Relaxed structures from a DFT study of Si on As's site at the Ga core of the 30° Shockley partial in GaAs (F-43m)

They can include metastable forms and reference structures, such as a clean host or a free molecule. Learned potentials proposed many of the starting structures, and made any amorphous part.

The defect in the dipole's cell (As287Ga288Si, net moment 0.9 μB), relaxed in r2SCAN:
576
Lattice="21.4436 -19.6645 0.9696 20.3312 19.6645 -0.8532 0 0 16.0337" pbc="T T T"
As 12.495 9.413 -0.365
Ga 28.723 10.222 -0.286
As 17.195 6.136 -0.186
As 24.152 6.121 -0.152
Ga 19.516 6.945 -0.153
Ga 26.458 6.935 -0.204
As 19.487 9.398 -0.168
As 26.426 9.387 -0.21
Ga 14.829 10.227 -0.235
Ga 21.803 10.209 -0.16
As 14.849 12.682 -0.224
Ga 24.113 13.478 -0.152
As 21.914 2.851 -0.072
Ga 17.261 3.685 -0.118
Ga 24.22 3.669 -0.096
As 21.804 12.664 -0.127
Ga 17.174 13.502 -0.139
As 24.139 15.932 -0.078
As 17.25 15.96 -0.068
Ga 22.027 0.399 0.046
Ga 19.574 16.776 -0.023
As 12.969 -0.455 0.142
Ga 15.215 0.416 0.053
Ga 26.862 -2.862 0.236
Ga 12.987 -2.917 0.288
As 31.644 -3.582 0.401
Ga 10.73 -6.306 0.471
Ga 31.624 -6.061 0.479
As 10.758 -3.896 0.476
As 8.392 -7.009 0.595
Ga 6.1 -2.901 0.719
Ga 34.045 -2.82 0.79
As 6.141 -0.426 0.859
Ga 3.903 0.444 0.966
As 41.219 -0.422 1.097
Ga 38.926 0.417 1.156
As 4.221 2.886 1.204
As 34.159 -0.375 1.29
Ga 6.582 3.69 1.266
As 6.637 6.147 1.368
Ga 34.491 3.747 1.511
As 34.527 6.19 1.542
Ga 8.983 6.936 1.555
Ga 11.33 10.264 1.612
As 11.428 2.811 1.682
As 32.192 2.993 1.683
As 13.689 6.134 1.719
Ga 29.908 6.995 1.676
As 29.892 9.434 1.696
As 9.583 -0.621 1.765
Ga 13.743 3.679 1.797
As 27.622 6.133 1.792
Ga 16.018 6.949 1.804
As 16.001 9.404 1.781
As 22.961 9.39 1.84
Ga 18.324 10.22 1.833
Ga 25.271 10.201 1.803
As 25.263 12.653 1.833
As 18.434 2.858 1.91
As 25.383 2.853 1.912
Ga 20.746 3.672 1.92
Ga 27.68 3.676 1.854
As 20.68 6.125 1.86
Ga 22.993 6.936 1.852
As 18.337 12.677 1.866
Ga 20.657 13.49 1.888
As 23.219 -0.42 2.049
As 30.045 -0.414 1.962
Ga 25.521 0.4 2.012
As 20.713 15.946 1.973
Ga 23.026 16.775 1.956
As 16.278 -0.414 2.114
Ga 11.766 0.398 2.075
Ga 18.576 0.409 2.07
As 18.731 -16.785 2.213
Ga 21.042 -15.955 2.176
As 21.042 -3.685 2.191
Ga 16.409 -2.867 2.217
Ga 23.356 -2.872 2.193
As 21.108 -13.5 2.253
Ga 16.499 -12.669 2.316
Ga 23.427 -12.682 2.262
As 16.503 -10.218 2.338
As 23.45 -10.226 2.29
Ga 18.812 -9.405 2.293
Ga 25.775 -9.413 2.332
As 18.789 -6.952 2.275
As 25.767 -6.957 2.306
Ga 21.101 -6.138 2.258
As 14.117 -3.704 2.307
As 28.045 -3.679 2.287
Ga 30.369 -2.832 2.316
Ga 14.156 -6.158 2.353
Ga 28.094 -6.135 2.375
Ga 9.557 -3.01 2.408
Ga 32.176 0.649 2.379
As 30.451 -10.254 2.481
Ga 11.876 -9.442 2.469
As 11.862 -6.999 2.496
As 32.796 -6.926 2.526
Ga 7.234 -6.202 2.614
Ga 35.142 -6.137 2.741
As 7.252 -3.757 2.668
Ga 7.494 0.417 2.746
As 35.183 -3.677 2.836
Ga 37.541 -2.897 2.92
As 2.832 -0.423 2.974
Ga 0.546 0.422 3.033
As 37.787 -0.437 3.145
Ga 35.503 0.369 3.246
As 7.797 2.83 3.259
As 35.619 2.858 3.468
Ga 10.17 3.591 3.608
As 10.164 6.076 3.593
Ga 33.379 6.988 3.566
As 12.495 9.411 3.645
Ga 31.084 3.845 3.695
As 31.05 6.261 3.684
Ga 12.493 6.937 3.697
Ga 28.737 10.222 3.721
As 14.927 2.856 3.845
As 28.842 2.858 3.846
As 17.191 6.127 3.824
Ga 26.466 6.946 3.802
As 19.49 9.397 3.839
As 26.433 9.398 3.797
Ga 14.827 10.226 3.771
Ga 21.807 10.211 3.848
As 14.846 12.689 3.797
As 21.918 2.854 3.934
Ga 17.254 3.673 3.894
Ga 24.221 3.669 3.91
As 24.16 6.124 3.854
Ga 19.512 6.941 3.856
As 21.817 12.669 3.88
Ga 17.177 13.492 3.874
Ga 24.13 13.487 3.854
As 24.184 15.947 3.928
Ga 22.063 0.402 4.044
Ga 28.915 0.376 3.984
As 17.234 15.949 3.966
Ga 19.561 16.774 3.989
As 19.767 -0.417 4.064
As 26.628 -0.424 4.06
Ga 15.057 0.412 4.088
As 22.184 -16.781 4.174
Ga 17.579 -15.961 4.234
Ga 24.513 -15.95 4.184
As 17.577 -3.689 4.218
As 24.527 -3.692 4.222
Ga 19.879 -2.869 4.186
As 12.733 -0.434 4.198
As 17.641 -13.502 4.303
As 24.585 -13.496 4.269
Ga 19.951 -12.682 4.266
Ga 26.917 -12.682 4.332
As 19.966 -10.225 4.294
Ga 22.282 -9.41 4.291
As 15.327 -6.963 4.342
As 22.265 -6.955 4.272
Ga 17.631 -6.141 4.281
Ga 24.587 -6.145 4.295
Ga 12.941 -2.883 4.3
Ga 26.845 -2.869 4.255
As 13.05 -10.241 4.441
As 26.951 -10.221 4.35
Ga 15.349 -9.412 4.354
As 29.3 -6.931 4.406
As 31.66 -3.583 4.397
Ga 29.287 -9.404 4.458
Ga 10.671 -6.143 4.488
Ga 31.634 -6.065 4.494
As 10.638 -3.662 4.5
As 8.384 -6.994 4.604
Ga 6.171 -2.901 4.721
Ga 34.047 -2.85 4.848
As 6.416 -0.437 4.816
Ga 4.089 0.418 4.937
Ga 32.256 0.647 4.865
As 41.151 -0.424 5.127
Ga 38.861 0.414 5.2
As 4.249 2.875 5.202
As 34.381 -0.434 5.28
Ga 6.597 3.68 5.26
As 6.647 6.141 5.365
Ga 34.511 3.752 5.489
As 34.536 6.193 5.55
As 32.229 2.974 5.642
Ga 8.988 6.934 5.557
Ga 11.33 10.26 5.623
As 11.386 2.788 5.713
As 13.677 6.117 5.732
Ga 29.904 7.003 5.715
As 29.89 9.44 5.717
Ga 13.723 3.654 5.815
Ga 27.672 3.681 5.831
As 27.618 6.137 5.801
Ga 16.009 6.939 5.811
As 15.998 9.398 5.786
As 22.961 9.387 5.848
Ga 18.324 10.211 5.84
Ga 25.27 10.196 5.813
As 25.258 12.646 5.847
As 18.439 2.858 5.916
As 25.376 2.854 5.922
Ga 20.751 3.672 5.927
As 20.682 6.124 5.866
Ga 22.995 6.935 5.857
As 18.343 12.667 5.873
Ga 20.662 13.487 5.892
Ga 23.033 16.781 5.948
As 30.244 -0.355 5.953
Ga 18.595 0.408 6.042
As 20.718 15.944 5.97
As 16.303 -0.42 6.061
As 23.194 -0.423 6.077
Ga 25.486 0.4 6.051
As 18.717 -16.787 6.224
Ga 21.032 -15.954 6.188
As 21.037 -3.686 6.206
Ga 16.411 -2.872 6.211
Ga 23.349 -2.873 6.206
As 21.102 -13.499 6.263
Ga 16.504 -12.666 6.322
Ga 23.422 -12.675 6.272
As 23.451 -10.219 6.298
Ga 18.812 -9.404 6.304
Ga 25.778 -9.405 6.343
As 18.787 -6.951 6.289
As 25.776 -6.947 6.314
Ga 14.161 -6.162 6.348
Ga 21.099 -6.139 6.27
As 14.119 -3.709 6.285
As 28.075 -3.66 6.289
Ga 30.404 -2.79 6.318
Ga 11.626 0.387 6.272
As 16.504 -10.216 6.351
Ga 11.877 -9.446 6.445
As 11.865 -7.004 6.438
Ga 28.107 -6.122 6.383
As 30.452 -10.256 6.488
As 32.791 -6.93 6.543
Ga 7.228 -6.214 6.633
Ga 9.525 -3.008 6.625
As 7.228 -3.774 6.714
Ga 35.133 -6.148 6.772
As 35.176 -3.689 6.876
As 2.871 -0.416 6.913
Ga 7.351 0.437 6.946
Ga 37.526 -2.881 6.953
Ga 0.58 0.421 6.991
As 37.708 -0.419 7.204
As 9.517 -0.614 7.255
Ga 35.41 0.438 7.341
As 7.758 2.856 7.287
As 35.601 2.899 7.485
Ga 10.148 3.608 7.63
As 10.155 6.086 7.604
Ga 33.373 6.991 7.573
Ga 31.088 3.723 7.681
As 31.072 6.177 7.682
Ga 12.489 6.939 7.707
As 12.495 9.411 7.655
Ga 28.723 10.221 7.733
As 28.815 2.882 7.843
As 17.196 6.134 7.831
Ga 26.458 6.935 7.813
As 19.489 9.397 7.849
As 26.426 9.387 7.808
Ga 14.831 10.218 7.78
As 14.856 12.677 7.808
Ga 29.007 0.437 7.921
As 14.948 2.854 7.852
As 21.914 2.852 7.946
Ga 17.261 3.684 7.898
Ga 24.22 3.669 7.921
As 24.152 6.122 7.865
Ga 19.516 6.944 7.863
Ga 21.805 10.208 7.856
As 21.806 12.663 7.891
Ga 17.187 13.488 7.88
Ga 24.115 13.477 7.864
As 24.141 15.932 7.937
As 26.704 -0.412 8.037
As 17.252 15.944 7.968
Ga 19.582 16.775 7.994
As 19.724 -0.415 8.083
Ga 15.214 0.416 8.07
Ga 22.027 0.399 8.064
As 22.193 -16.783 8.173
Ga 17.579 -15.96 8.249
Ga 24.521 -15.953 8.182
As 17.56 -3.684 8.229
As 24.539 -3.685 8.226
Ga 19.865 -2.867 8.196
As 12.969 -0.455 8.159
As 17.639 -13.502 8.314
As 24.588 -13.498 8.269
Ga 19.95 -12.681 8.277
Ga 26.922 -12.692 8.333
As 19.969 -10.225 8.303
Ga 22.285 -9.408 8.3
As 22.271 -6.953 8.279
Ga 17.619 -6.139 8.291
Ga 24.592 -6.139 8.302
Ga 12.988 -2.917 8.305
Ga 26.861 -2.861 8.254
As 26.952 -10.229 8.357
Ga 15.337 -9.412 8.363
As 15.312 -6.959 8.354
As 29.295 -6.935 8.417
As 31.64 -3.586 8.413
As 13.029 -10.223 8.451
Ga 29.285 -9.408 8.466
Ga 10.73 -6.306 8.488
Ga 31.627 -6.069 8.513
As 10.758 -3.896 8.493
As 8.392 -7.009 8.613
Ga 6.102 -2.9 8.734
Ga 34.002 -2.821 8.875
As 6.141 -0.426 8.875
Ga 3.902 0.444 8.982
As 41.226 -0.424 9.116
Ga 38.935 0.409 9.181
As 4.22 2.886 9.22
As 34.181 -0.378 9.312
Ga 6.581 3.69 9.283
As 6.637 6.147 9.385
Ga 34.492 3.74 9.526
As 34.529 6.184 9.559
Ga 8.982 6.934 9.573
Ga 11.33 10.26 9.634
As 11.427 2.811 9.699
As 32.194 2.984 9.696
As 13.689 6.133 9.737
Ga 29.91 6.99 9.693
As 29.892 9.431 9.714
As 9.582 -0.621 9.781
Ga 13.743 3.678 9.814
As 27.623 6.132 9.81
Ga 16.018 6.948 9.82
As 16.001 9.403 9.798
Ga 25.27 10.201 9.82
As 18.433 2.859 9.927
As 25.384 2.853 9.929
Ga 20.746 3.672 9.937
Ga 27.681 3.676 9.869
As 20.679 6.125 9.877
Ga 22.992 6.937 9.869
As 22.961 9.39 9.858
Ga 18.325 10.217 9.85
As 18.339 12.672 9.889
As 25.263 12.653 9.85
Ga 20.657 13.488 9.905
As 30.049 -0.415 9.981
Ga 25.523 0.4 10.029
As 20.717 15.944 9.987
Ga 23.029 16.774 9.97
As 16.277 -0.414 10.131
As 23.22 -0.42 10.066
Ga 11.765 0.398 10.092
Ga 18.576 0.41 10.087
As 18.731 -16.79 10.229
Ga 21.041 -15.958 10.194
As 21.042 -3.685 10.208
Ga 16.409 -2.867 10.235
Ga 23.356 -2.872 10.209
As 21.106 -13.502 10.27
Ga 16.499 -12.671 10.332
Ga 23.426 -12.683 10.279
As 23.449 -10.227 10.307
Ga 18.811 -9.405 10.309
Ga 25.774 -9.414 10.349
As 18.789 -6.952 10.292
As 25.766 -6.957 10.322
Ga 21.101 -6.138 10.275
As 14.116 -3.704 10.325
As 28.049 -3.681 10.299
Ga 30.373 -2.835 10.348
As 16.503 -10.22 10.355
Ga 14.156 -6.158 10.37
Ga 28.093 -6.137 10.395
Ga 9.557 -3.01 10.424
Ga 32.183 0.64 10.4
As 30.45 -10.256 10.5
Ga 11.876 -9.443 10.486
As 11.862 -7 10.514
As 32.796 -6.93 10.553
Ga 7.233 -6.201 10.632
As 7.252 -3.756 10.685
Ga 35.143 -6.147 10.775
Ga 7.493 0.416 10.763
As 35.183 -3.688 10.859
Ga 37.545 -2.904 10.959
As 2.834 -0.425 10.991
Ga 0.549 0.42 11.054
As 37.8 -0.444 11.17
Ga 35.52 0.356 11.279
As 7.796 2.829 11.275
As 35.621 2.851 11.484
Ga 10.169 3.591 11.624
As 10.163 6.074 11.61
Ga 33.381 6.985 11.582
Ga 31.087 3.835 11.711
As 31.054 6.253 11.702
Ga 12.492 6.937 11.714
As 12.494 9.409 11.665
Ga 28.736 10.222 11.737
As 17.189 6.128 11.842
Ga 26.465 6.946 11.819
As 26.432 9.398 11.814
Ga 14.826 10.23 11.788
As 14.838 12.685 11.831
As 14.927 2.857 11.862
As 28.841 2.857 11.863
Ga 17.253 3.675 11.911
Ga 24.221 3.67 11.927
As 24.159 6.124 11.871
Ga 19.511 6.942 11.874
As 19.488 9.397 11.858
Ga 21.805 10.212 11.865
As 21.815 12.669 11.899
Ga 17.168 13.497 11.891
Ga 24.128 13.487 11.872
As 24.182 15.947 11.944
Ga 28.916 0.375 12.003
As 21.918 2.854 11.951
As 17.242 15.951 11.998
Ga 19.56 16.769 12.002
As 19.767 -0.417 12.081
As 26.629 -0.426 12.076
Ga 15.056 0.412 12.104
Ga 22.063 0.402 12.061
As 22.185 -16.782 12.191
Ga 24.512 -15.951 12.201
As 17.577 -3.689 12.235
As 24.529 -3.692 12.237
Ga 19.879 -2.869 12.203
As 12.732 -0.434 12.215
Ga 17.58 -15.965 12.251
As 17.64 -13.505 12.32
As 24.584 -13.497 12.286
Ga 19.95 -12.683 12.283
Ga 26.915 -12.684 12.349
As 19.965 -10.226 12.311
Ga 22.282 -9.41 12.307
As 22.265 -6.956 12.288
Ga 17.631 -6.142 12.298
Ga 24.586 -6.146 12.312
Ga 12.94 -2.883 12.317
Ga 26.85 -2.872 12.271
As 26.949 -10.223 12.367
Ga 15.35 -9.413 12.37
As 15.327 -6.964 12.359
As 29.296 -6.935 12.423
As 31.657 -3.586 12.411
As 13.05 -10.243 12.458
Ga 29.283 -9.406 12.477
Ga 10.671 -6.142 12.505
Ga 31.629 -6.068 12.524
As 10.637 -3.662 12.517
As 8.384 -6.994 12.621
Ga 6.17 -2.902 12.738
As 6.417 -0.438 12.834
Ga 34.048 -2.909 12.912
Ga 32.252 0.639 12.904
Ga 4.09 0.417 12.955
As 41.156 -0.427 13.146
Ga 38.867 0.412 13.231
As 4.248 2.874 13.219
As 34.375 -0.455 13.291
Ga 6.595 3.678 13.277
As 6.645 6.138 13.382
Ga 34.513 3.746 13.505
As 34.537 6.189 13.567
Ga 8.985 6.932 13.574
Ga 11.323 10.264 13.639
As 11.385 2.788 13.73
As 32.23 2.966 13.669
As 13.677 6.118 13.75
Ga 29.904 7.001 13.73
As 29.89 9.439 13.732
Ga 13.723 3.655 13.832
As 27.618 6.137 13.817
Ga 16.009 6.943 13.829
As 15.995 9.401 13.804
Ga 25.268 10.197 13.83
As 18.439 2.859 13.933
As 25.376 2.853 13.938
Ga 20.75 3.672 13.944
Ga 27.672 3.681 13.85
As 20.681 6.125 13.884
Ga 22.994 6.935 13.874
As 22.96 9.388 13.865
Ga 18.321 10.216 13.858
As 25.257 12.647 13.864
As 18.337 12.672 13.891
Ga 20.656 13.489 13.909
As 30.239 -0.366 13.972
As 20.717 15.946 13.988
Ga 23.031 16.779 13.966
As 16.302 -0.419 14.077
As 23.194 -0.423 14.093
Ga 18.594 0.409 14.059
Ga 25.486 0.399 14.067
As 18.719 -16.786 14.241
Ga 21.033 -15.954 14.205
As 21.039 -3.686 14.222
Ga 16.411 -2.872 14.227
Ga 23.351 -2.874 14.222
As 21.103 -13.498 14.28
Ga 16.505 -12.667 14.339
Ga 23.422 -12.675 14.289
As 23.45 -10.22 14.315
Ga 18.813 -9.404 14.321
As 18.787 -6.951 14.306
As 25.774 -6.948 14.331
Ga 21.1 -6.139 14.287
As 14.119 -3.709 14.302
As 28.074 -3.662 14.305
Ga 30.41 -2.806 14.346
Ga 11.625 0.387 14.289
As 16.504 -10.217 14.368
Ga 25.777 -9.406 14.36
Ga 14.161 -6.162 14.364
Ga 28.104 -6.124 14.401
As 30.448 -10.26 14.505
Ga 11.877 -9.446 14.461
As 11.865 -7.004 14.454
As 32.799 -6.936 14.557
Ga 9.523 -3.008 14.642
Ga 7.227 -6.214 14.65
As 7.226 -3.774 14.731
Ga 35.123 -6.063 14.784
Si 35.171 -3.67 14.893
As 2.873 -0.417 14.931
Ga 37.445 -2.898 14.959
Ga 0.581 0.42 15.009
Ga 7.351 0.437 14.964
As 37.707 -0.426 15.221
As 9.517 -0.614 15.272
As 7.758 2.856 15.304
Ga 35.405 0.438 15.356
As 35.601 2.9 15.507
Ga 10.148 3.609 15.647
As 10.155 6.086 15.621
Ga 33.373 6.992 15.589
Ga 31.085 3.727 15.7
As 31.07 6.18 15.7
Ga 12.489 6.942 15.724
Ga 29.004 0.435 15.936
As 14.948 2.855 15.868
As 28.814 2.881 15.862
As 19.724 -0.415 16.099
As 26.701 -0.412 16.054
As 22.193 -16.783 16.19
Ga 24.521 -15.954 16.199
As 17.56 -3.684 16.246
As 24.539 -3.685 16.243
Ga 19.866 -2.867 16.212
Ga 17.578 -15.958 16.265
As 17.64 -13.5 16.331
As 24.588 -13.499 16.286
Ga 19.95 -12.681 16.294
As 19.969 -10.224 16.32
Ga 22.285 -9.408 16.317
As 22.271 -6.953 16.297
Ga 17.619 -6.139 16.308
Ga 24.593 -6.14 16.319
Ga 26.921 -12.693 16.35
As 26.95 -10.23 16.374
Ga 15.338 -9.412 16.38
As 15.312 -6.959 16.37
As 29.294 -6.937 16.433
As 13.029 -10.222 16.466
Ga 29.283 -9.408 16.481
